Relaxed structures: Fm-3m Al(110) on R-3c LaAlO3(10-14)

4 cells of Al(110) on 1 of LaAlO3(10-14), with [1-10] along [1-210]; the film is strained by −4.9% and −5.0% in the plane and +5.8% along its normal. The learned potential PET-MAD placed the film on the substrate, for up to three pairs of terminations. DFT then relaxed up to 6 Å on each side of the interface, with the rest of the substrate held and the rest of the film rigid, and the same atoms of each slab alone.

The strained slab of Fm-3m Al(110) alone (Al36), relaxed in r2SCAN+rVV10:
36
Lattice="5.3496 0 0 0 7.5583 0 0 0 25.6" pbc="T T F"
Al 1.333 0.002 6.968
Al 4.008 0.002 6.968
Al 1.333 3.785 6.969
Al 4.008 3.785 6.969
Al 2.671 1.893 8.4
Al 5.345 1.893 8.4
Al 2.671 5.673 8.404
Al 5.345 5.673 8.404
Al 1.333 0.005 9.885
Al 4.008 0.005 9.885
Al 1.333 3.782 9.885
Al 4.008 3.782 9.885
Al 2.671 1.893 11.322
Al 5.345 1.893 11.322
Al 2.671 5.673 11.322
Al 5.345 5.673 11.322
Al 1.333 0.004 12.8
Al 4.008 0.004 12.8
Al 1.333 3.783 12.8
Al 4.008 3.783 12.8
Al 2.672 1.893 14.292
Al 5.347 1.893 14.292
Al 2.672 5.672 14.292
Al 5.347 5.672 14.292
Al 1.335 0.005 15.776
Al 4.01 0.005 15.776
Al 1.335 3.784 15.776
Al 4.01 3.784 15.776
Al 0 1.894 17.286
Al 2.674 1.894 17.286
Al 0 5.673 17.286
Al 2.674 5.673 17.286
Al 1.337 0.005 18.759
Al 4.012 0.005 18.759
Al 1.337 3.784 18.759
Al 4.012 3.784 18.759

The interface (Al50La14O42), relaxed in r2SCAN+rVV10:
106
Lattice="5.3496 0 0 0 7.5583 0 0 0 44.8" pbc="T T F"
O 4.331 3.742 6.513
O 4.316 7.544 6.557
O 2.484 1.871 7.421
La 5.292 1.87 7.514
O 2.603 5.635 7.481
La 5.268 5.641 7.478
Al 2.841 3.738 7.603
Al 2.821 7.549 7.625
O 1.249 7.492 8.702
O 1.307 3.794 8.779
O 3.935 3.668 9.029
O 3.873 0.053 9.096
O 0.126 1.863 10.239
Al 5.344 3.751 10.22
La 2.647 5.626 10.217
O 5.26 5.645 10.2
Al 0.007 7.535 10.218
La 2.646 1.879 10.264
O 1.434 7.44 11.46
O 4.011 3.67 11.574
O 1.331 3.849 11.563
O 4.123 0.06 11.681
La 0 1.868 12.894
O 2.524 1.868 12.894
Al 2.675 3.758 12.894
La 0 5.647 12.894
O 2.825 5.647 12.894
Al 2.675 7.537 12.894
O 4.087 3.655 14.154
O 1.262 7.434 14.154
O 3.937 0.089 14.304
O 1.413 3.868 14.304
O 0.15 1.875 15.564
La 2.675 1.875 15.564
Al 0 3.765 15.564
La 2.675 5.654 15.564
O 5.199 5.654 15.564
Al 0 7.544 15.564
O 3.937 3.662 16.824
O 1.413 7.441 16.824
O 4.087 0.096 16.974
O 1.262 3.875 16.974
La 0 1.882 18.234
O 2.524 1.882 18.234
Al 2.675 3.772 18.234
La 0 5.662 18.234
O 2.825 5.662 18.234
Al 2.675 7.551 18.234
O 4.112 3.679 19.465
O 3.991 0.091 19.581
O 1.317 7.463 19.565
O 1.432 3.865 19.68
O 0.125 1.888 20.925
La 2.668 1.878 20.888
Al 5.338 3.78 20.91
La 2.666 5.682 20.924
O 5.244 5.665 20.917
Al 5.325 7.553 20.909
O 3.88 3.705 22.082
O 3.954 0.072 22.17
O 1.258 7.486 22.338
O 1.182 3.849 22.424
Al 2.722 0.006 23.534
O 2.523 1.894 23.499
Al 2.721 3.774 23.506
O 2.695 5.665 23.5
La 0.018 1.878 23.585
La 0.001 5.685 23.646
O 4.138 0.043 24.703
O 4.156 3.738 24.659
Al 1.432 3.782 26.448
Al 4.092 3.763 26.428
Al 1.43 7.554 26.401
Al 4.09 0.015 26.463
Al 0.076 5.674 27.847
Al 0.084 1.884 27.863
Al 2.771 1.883 27.906
Al 2.775 5.675 27.895
Al 1.418 3.781 29.381
Al 4.103 3.781 29.422
Al 1.417 7.556 29.387
Al 4.103 7.556 29.428
Al 0.087 1.89 30.863
Al 2.753 1.89 30.859
Al 0.088 5.667 30.864
Al 2.752 5.667 30.859
Al 1.416 -0.001 32.352
Al 4.091 -0.001 32.352
Al 1.416 3.779 32.352
Al 4.091 3.779 32.352
Al 0.08 1.888 33.843
Al 2.755 1.888 33.843
Al 0.08 5.667 33.843
Al 2.755 5.667 33.843
Al 1.418 0.001 35.327
Al 4.093 0.001 35.327
Al 1.418 3.78 35.327
Al 4.093 3.78 35.327
Al 0.083 1.89 36.837
Al 2.757 1.89 36.837
Al 0.083 5.669 36.837
Al 2.757 5.669 36.837
Al 1.42 0 38.31
Al 4.095 0 38.31
Al 1.42 3.779 38.31
Al 4.095 3.779 38.31

The interface (Al50La14O42), relaxed in r2SCAN+rVV10:
106
Lattice="5.3496 0 0 0 7.5583 0 0 0 44.8" pbc="T T F"
O 3.652 3.746 6.518
O 1.693 7.523 6.516
O 0.055 1.879 7.479
La 2.665 1.887 7.482
La 2.684 5.663 7.482
O 5.296 5.656 7.481
Al 5.129 3.759 7.603
Al 0.22 7.539 7.602
O 3.93 0.034 8.66
O 1.417 3.813 8.665
O 4.14 3.696 9.092
O 1.208 7.476 9.091
La 0.002 1.863 10.231
O 2.571 1.865 10.209
Al 2.689 3.753 10.215
O 2.78 5.645 10.207
La 5.347 5.641 10.232
Al 2.66 7.532 10.214
O 4.055 0.058 11.504
O 1.296 3.838 11.507
O 3.959 3.661 11.614
O 1.392 7.439 11.616
O 0.15 1.861 12.889
La 2.675 1.861 12.889
Al 0 3.75 12.889
La 2.675 5.64 12.889
O 5.199 5.64 12.889
Al 0 7.53 12.889
O 3.937 3.647 14.149
O 1.413 7.427 14.149
O 4.087 0.081 14.299
O 1.262 3.861 14.299
La 0 1.868 15.559
O 2.524 1.868 15.559
Al 2.675 3.758 15.559
La 0 5.647 15.559
O 2.825 5.647 15.559
Al 2.675 7.537 15.559
O 4.087 3.655 16.819
O 1.262 7.434 16.819
O 3.937 0.089 16.969
O 1.413 3.868 16.969
O 0.15 1.875 18.229
La 2.675 1.875 18.229
Al 0 3.765 18.229
La 2.675 5.654 18.229
O 5.199 5.654 18.229
Al 0 7.544 18.229
O 3.989 0.082 19.536
O 1.361 3.861 19.536
O 4.033 3.673 19.604
O 1.317 7.452 19.603
O 2.561 1.87 20.918
La 5.348 1.876 20.899
Al 2.641 3.762 20.907
O 2.789 5.649 20.918
La 0 5.655 20.899
Al 2.708 7.541 20.907
O 4.118 0.048 22.107
O 1.23 3.827 22.106
O 3.879 3.692 22.41
O 1.468 7.472 22.409
O 0.08 1.865 23.48
Al 0.063 3.759 23.515
O 5.268 5.644 23.479
Al 5.286 7.539 23.516
La 2.658 1.86 23.612
La 2.69 5.64 23.612
O 3.867 0.006 24.684
O 1.48 3.785 24.684
Al 4.04 3.742 26.42
Al 1.343 3.758 26.446
Al 1.306 7.521 26.415
Al 4.003 7.537 26.446
Al 0 1.86 27.901
Al 2.67 1.861 27.853
Al 2.676 5.642 27.853
Al 5.346 5.642 27.902
Al 1.345 3.752 29.419
Al 4.01 3.751 29.399
Al 1.337 7.53 29.401
Al 4.001 7.531 29.42
Al 2.674 1.863 30.873
Al 5.348 1.863 30.867
Al 2.673 5.641 30.873
Al 5.349 5.641 30.867
Al 1.336 3.752 32.362
Al 4.011 3.752 32.362
Al 1.336 7.532 32.362
Al 4.011 7.532 32.362
Al 0 1.862 33.853
Al 2.675 1.862 33.853
Al 0 5.641 33.853
Al 2.675 5.641 33.853
Al 1.338 3.754 35.337
Al 4.013 3.754 35.337
Al 1.338 7.533 35.337
Al 4.013 7.533 35.337
Al 0.003 1.864 36.848
Al 2.677 1.864 36.848
Al 0.003 5.643 36.848
Al 2.677 5.643 36.848
Al 1.34 3.753 38.321
Al 4.015 3.753 38.321
Al 1.34 7.532 38.321
Al 4.015 7.532 38.321
